Relaxed structures: P-3m1 CaMg2As2(0001) on C2/c GdNbO4(22-1)

6 cells of CaMg2As2(0001) on 2 of GdNbO4(22-1), with [1-100] along [102]; the film is strained by +2.5% and −0.1% in the plane and −0.6% along its normal. The learned potential PET-MAD placed the film on the substrate, for up to three pairs of terminations. DFT then relaxed up to 6 Å on each side of the interface, with the rest of the substrate held and the rest of the film rigid, and the same atoms of each slab alone.

The interface (36 As, 18 Ca, 28 Gd, 36 Mg, 28 Nb and 112 O atoms), relaxed in r2SCAN+rVV10:
258
Lattice="-0.1828 7.6376 0 -13.0988 0 0 0 0 56" pbc="T T F"
O -9.09 3.936 7.329
O -2.541 3.936 7.329
O -12.957 4.342 8.42
O -6.408 4.342 8.42
O -10.662 6.435 8.355
O -4.112 6.435 8.355
O -13.055 0.102 8.572
O -6.506 0.102 8.572
Nb -8.753 4.041 9.012
Nb -2.204 4.041 9.012
Nb -12.342 6.059 8.975
Nb -5.793 6.059 8.975
Gd -8.766 0.118 9.189
Gd -2.217 0.118 9.189
Gd -12.243 2.279 9.204
Gd -5.694 2.279 9.204
O -7.957 2.295 9.466
O -1.408 2.295 9.466
O -8.199 5.814 9.738
O -1.65 5.814 9.738
O -10.478 3.638 9.752
O -3.929 3.638 9.752
O -10.744 0.738 10.257
O -4.195 0.738 10.257
O -12.179 5.771 10.811
O -5.63 5.771 10.811
O -12.552 2.625 11.321
O -6.002 2.625 11.321
O -8.275 0.483 11.366
O -1.726 0.483 11.366
O -8.522 3.975 11.688
O -1.973 3.975 11.688
Nb -7.745 2.271 11.918
Nb -1.195 2.271 11.918
Gd -10.864 4.182 11.974
Gd -4.315 4.182 11.974
Nb -10.607 0.352 12.098
Nb -4.058 0.352 12.098
Gd -7.573 6.049 12.053
Gd -1.024 6.049 12.053
O -9.972 6.286 12.441
O -3.422 6.286 12.441
O -12.324 0.06 12.716
O -5.775 0.06 12.716
O -10.02 2.086 12.676
O -3.47 2.086 12.676
O -12.787 4.548 13.264
O -6.237 4.548 13.264
O -7.508 1.981 13.712
O -0.958 1.981 13.712
O -10.285 4.435 14.31
O -3.736 4.435 14.31
O -7.98 6.495 14.279
O -1.431 6.495 14.279
O -10.33 0.254 14.536
O -3.781 0.254 14.536
Nb -9.709 6.18 14.867
Nb -3.159 6.18 14.867
Gd -12.711 0.455 14.954
Gd -6.162 0.455 14.954
Gd -9.41 2.366 15.001
Gd -2.861 2.366 15.001
Nb -12.596 4.279 15.087
Nb -6.046 4.279 15.087
O -11.791 2.567 15.418
O -5.242 2.567 15.418
O -12.019 6.023 15.645
O -5.47 6.023 15.645
O -7.775 3.963 15.676
O -1.225 3.963 15.676
O -8.065 0.84 16.242
O -1.515 0.84 16.242
O -9.518 5.91 16.691
O -2.968 5.91 16.691
O -12.112 0.727 17.289
O -5.563 0.727 17.289
O -9.807 2.788 17.257
O -3.258 2.788 17.257
O -12.34 4.184 17.515
O -5.791 4.184 17.515
Nb -11.536 2.472 17.846
Nb -4.986 2.472 17.846
Gd -8.172 4.385 17.933
Gd -1.623 4.385 17.933
Gd -11.42 6.296 17.979
Gd -4.871 6.296 17.979
Nb -7.873 0.571 18.066
Nb -1.324 0.571 18.066
O -7.252 6.497 18.397
O -0.702 6.497 18.397
O -7.297 2.316 18.623
O -0.748 2.316 18.623
O -9.602 0.255 18.654
O -3.053 0.255 18.654
O -10.074 4.77 19.221
O -3.525 4.77 19.221
O -11.345 2.202 19.669
O -4.795 2.202 19.669
O -11.817 6.717 20.236
O -5.268 6.717 20.236
O -7.573 4.657 20.267
O -1.023 4.657 20.267
O -7.618 0.476 20.494
O -1.069 0.476 20.494
Nb -6.996 6.402 20.824
Nb -0.447 6.402 20.824
Gd -9.999 0.677 20.911
Gd -3.45 0.677 20.911
Gd -6.698 2.588 20.958
Gd -0.148 2.588 20.958
Nb -9.883 4.5 21.044
Nb -3.334 4.5 21.044
O -9.079 2.789 21.375
O -2.529 2.789 21.375
O -11.612 4.185 21.633
O -5.062 4.185 21.633
O -9.307 6.245 21.602
O -2.757 6.245 21.602
O -11.901 1.062 22.2
O -5.352 1.062 22.2
O -6.805 6.132 22.648
O -0.256 6.132 22.648
O -7.086 2.958 23.244
O -0.543 2.976 23.226
O -9.395 0.969 23.262
O -2.831 0.979 23.265
O -9.623 4.385 23.462
O -3.078 4.384 23.48
Nb -8.817 2.687 23.867
Nb -2.257 2.696 23.866
Gd -12.013 4.589 23.868
Gd -5.478 4.591 23.889
Gd -8.723 6.521 23.934
Gd -2.148 6.522 23.922
Nb -11.729 0.809 24.023
Nb -5.175 0.795 24.025
O -11.125 6.718 24.313
O -4.536 6.72 24.292
O -6.889 0.447 24.64
O -0.359 0.505 24.619
O -11.118 2.541 24.576
O -4.552 2.525 24.611
O -0.869 4.901 25.138
O -7.478 4.898 25.157
O -8.649 2.364 25.709
O -2.087 2.425 25.733
O -11.356 4.776 26.122
O -9.139 7.055 26.133
O -4.858 4.844 26.165
O -2.522 7.053 26.159
O -4.979 0.665 26.423
O -11.488 0.767 26.416
Nb -10.917 6.604 26.657
Nb -4.263 6.618 26.687
Gd -7.214 0.738 26.943
Gd -0.696 0.856 26.911
Gd -10.668 2.817 26.926
Gd -4.008 2.887 26.901
Nb -7.317 4.439 26.953
Nb -0.688 4.728 26.983
O -6.281 2.9 27.217
O -13.078 6.43 27.302
O -12.961 3.041 27.525
O -2.403 4.61 27.651
O -6.856 6.106 27.726
O -8.822 3.811 27.883
O -10.473 6.32 28.323
O -4.157 6.659 28.436
Mg -2.636 5.928 29.464
As -2.263 1.31 29.644
Mg -0.085 2.812 29.622
Mg -8.802 2.964 29.785
Mg -6.739 6.218 29.758
Mg -11.054 6.436 30.11
As -6.794 1.191 30.199
As -10.984 1.511 30.2
Mg -4.564 2.442 30.228
As -0.264 5.214 30.516
As -4.643 4.909 30.82
As -8.869 5.208 31.008
Ca -0.156 0.086 32.132
Ca -8.753 0.109 32.317
Ca -11.105 3.834 32.303
Ca -2.3 3.93 32.328
Ca -4.682 7.454 32.337
Ca -6.786 3.842 32.447
As -4.493 2.51 34.019
As -0.16 2.551 34.032
As -11.18 6.412 34.041
As -2.413 6.404 34.048
As -8.886 2.545 34.107
As -6.773 6.395 34.125
Mg -11.049 1.28 34.873
Mg -6.682 1.28 34.873
Mg -2.316 1.28 34.873
Mg -8.957 5.099 34.873
Mg -4.591 5.099 34.873
Mg -0.224 5.099 34.873
Mg -8.879 2.561 36.772
Mg -4.512 2.561 36.772
Mg -0.146 2.561 36.772
Mg -11.153 6.38 36.772
Mg -6.787 6.38 36.772
Mg -2.421 6.38 36.772
As -11.048 1.281 37.583
As -6.682 1.281 37.583
As -2.315 1.281 37.583
As -8.956 5.1 37.583
As -4.59 5.1 37.583
As -0.224 5.1 37.583
Ca -8.827 0.011 39.352
Ca -4.46 0.011 39.352
Ca -0.094 0.011 39.352
Ca -11.101 3.83 39.352
Ca -6.735 3.83 39.352
Ca -2.369 3.83 39.352
As -8.88 2.561 41.119
As -4.514 2.561 41.119
As -0.147 2.561 41.119
As -11.155 6.379 41.119
As -6.788 6.379 41.119
As -2.422 6.379 41.119
Mg -11.049 1.28 41.929
Mg -6.682 1.28 41.929
Mg -2.316 1.28 41.929
Mg -8.957 5.099 41.929
Mg -4.591 5.099 41.929
Mg -0.224 5.099 41.929
Mg -8.879 2.561 43.829
Mg -4.512 2.561 43.829
Mg -0.146 2.561 43.829
Mg -11.153 6.38 43.829
Mg -6.787 6.38 43.829
Mg -2.421 6.38 43.829
As -11.046 1.282 44.638
As -6.68 1.282 44.638
As -2.313 1.282 44.638
As -8.954 5.1 44.638
As -4.588 5.1 44.638
As -0.222 5.1 44.638
Ca -8.823 0.016 46.367
Ca -4.456 0.016 46.367
Ca -0.09 0.016 46.367
Ca -11.097 3.835 46.367
Ca -6.731 3.835 46.367
Ca -2.365 3.835 46.367
As -8.87 2.569 48.19
As -4.504 2.569 48.19
As -0.138 2.569 48.19
As -11.145 6.387 48.19
As -6.779 6.387 48.19
As -2.412 6.387 48.19
Mg -11.04 1.29 48.779
Mg -6.674 1.29 48.779
Mg -2.308 1.29 48.779
Mg -8.948 5.109 48.779
Mg -4.582 5.109 48.779
Mg -0.216 5.109 48.779

The strained slab of P-3m1 CaMg2As2(0001) alone (36 As, 18 Ca and 36 Mg atoms), relaxed in r2SCAN+rVV10:
90
Lattice="-0.1828 7.6376 0 -13.0988 0 0 0 0 32" pbc="T T F"
Mg -8.922 2.536 6.571
Mg -4.556 2.536 6.571
Mg -0.189 2.535 6.571
Mg -11.195 6.354 6.571
Mg -6.83 6.354 6.571
Mg -2.463 6.356 6.572
As -11.089 1.254 7.163
As -6.724 1.255 7.163
As -2.358 1.255 7.164
As -8.997 5.074 7.164
As -4.632 5.074 7.163
As -0.265 5.073 7.163
Ca -11.126 3.808 8.986
Ca -6.762 3.81 8.985
Ca -2.395 3.809 8.985
Ca -9.035 7.627 8.986
Ca -4.668 7.628 8.985
Ca -0.302 7.627 8.985
As -8.907 2.54 10.713
As -4.541 2.539 10.713
As -0.174 2.539 10.713
As -11.181 6.358 10.713
As -6.815 6.358 10.713
As -2.449 6.359 10.713
Mg -11.073 1.26 11.523
Mg -6.707 1.26 11.523
Mg -2.341 1.26 11.523
Mg -8.982 5.079 11.523
Mg -4.615 5.079 11.523
Mg -0.249 5.079 11.523
Mg -8.903 2.541 13.423
Mg -4.537 2.541 13.423
Mg -0.171 2.541 13.423
Mg -11.178 6.36 13.423
Mg -6.812 6.36 13.423
Mg -2.445 6.36 13.423
As -11.073 1.261 14.234
As -6.706 1.261 14.234
As -2.34 1.261 14.234
As -8.981 5.08 14.234
As -4.615 5.08 14.234
As -0.248 5.08 14.234
Ca -11.126 3.81 16.002
Ca -6.76 3.81 16.002
Ca -2.393 3.81 16.002
Ca -9.034 7.629 16.002
Ca -4.668 7.629 16.002
Ca -0.302 7.629 16.002
As -8.905 2.54 17.769
As -4.538 2.54 17.769
As -0.172 2.54 17.769
As -11.179 6.359 17.769
As -6.813 6.359 17.769
As -2.447 6.359 17.769
Mg -11.073 1.26 18.579
Mg -6.707 1.26 18.579
Mg -2.341 1.26 18.579
Mg -8.982 5.079 18.579
Mg -4.615 5.079 18.579
Mg -0.249 5.079 18.579
Mg -8.903 2.541 20.479
Mg -4.537 2.541 20.479
Mg -0.171 2.541 20.479
Mg -11.178 6.36 20.479
Mg -6.812 6.36 20.479
Mg -2.445 6.36 20.479
As -11.071 1.262 21.289
As -6.704 1.262 21.289
As -2.338 1.262 21.289
As -8.979 5.08 21.289
As -4.613 5.08 21.289
As -0.246 5.08 21.289
Ca -11.122 3.815 23.017
Ca -6.756 3.815 23.017
Ca -2.389 3.815 23.017
Ca -9.03 7.633 23.017
Ca -4.664 7.633 23.017
Ca -0.298 7.633 23.017
As -8.895 2.549 24.84
As -4.529 2.549 24.84
As -0.163 2.549 24.84
As -11.17 6.367 24.84
As -6.803 6.367 24.84
As -2.437 6.367 24.84
Mg -11.065 1.27 25.429
Mg -6.699 1.27 25.429
Mg -2.332 1.27 25.429
Mg -8.973 5.089 25.429
Mg -4.607 5.089 25.429
Mg -0.241 5.089 25.429
